Relaxed surfaces of CsAs2Ru2Ir2Ga2 (P-4m2)

Miller indices refer to the conventional cell with roughly a = 4.2 Å, c = 10.0 Å. A slab's termination, or an adsorbate's site, needn't be the most stable one. Unless it was free, the lattice is the bulk crystal's, which may come from another functional.

A (001) slab (8 As, 4 Cs, 8 Ga, 8 Ir and 8 Ru atoms), relaxed in r2SCAN:
36
Lattice="5.8035 0 0 0 5.8035 0 0 0 37.302" pbc="T T F"
Cs 0 0 8.487
As 2.902 0 10.438
As 0 2.902 10.438
Ru 1.472 1.472 11.755
Ru 4.331 4.331 11.755
Ir 4.355 1.448 11.863
Ir 1.448 4.355 11.863
Ga 0 0 13.403
Ga 2.902 0 13.414
Ga 0 2.902 13.414
Ga 2.902 2.902 13.431
Ir 1.446 1.446 14.978
Ir 4.357 4.357 14.978
Ru 4.357 1.447 15.068
Ru 1.447 4.357 15.068
As 2.902 0 16.381
As 0 2.902 16.381
Cs 2.902 2.902 18.647
Cs 0 0 18.655
As 2.902 0 20.921
As 0 2.902 20.921
Ru 1.455 1.455 22.234
Ru 4.348 4.348 22.234
Ir 4.348 1.456 22.324
Ir 1.456 4.348 22.324
Ga 0 0 23.871
Ga 2.902 0 23.888
Ga 0 2.902 23.888
Ga 2.902 2.902 23.899
Ir 1.453 1.453 25.438
Ir 4.35 4.35 25.438
Ru 4.374 1.43 25.547
Ru 1.43 4.374 25.547
As 2.902 0 26.864
As 0 2.902 26.864
Cs 2.902 2.902 28.814

A (001) slab (4 As, 2 Cs, 4 Ga, 4 Ir and 4 Ru atoms), relaxed in r2SCAN with the first 9 atoms held:
18
Lattice="4.1037 0 0 0 4.1037 0 0 0 35.0347" pbc="T T F"
Ga 0 0 13.42
Ga 2.052 2.052 13.42
Ir 0 2.052 14.981
Ru 2.052 0 15.073
As 2.052 2.052 16.384
Cs 0 0 18.651
As 2.052 2.052 20.918
Ru 0 2.052 22.228
Ir 2.052 0 22.321
Cs 0 0 8.533
As 2.052 2.052 10.435
Ru 0 2.052 11.781
Ir 2.052 0 11.852
Ga 0 0 23.882
Ga 2.052 2.052 23.88
Ir 0 2.052 25.431
Ru 2.052 0 25.524
As 2.052 2.052 26.81
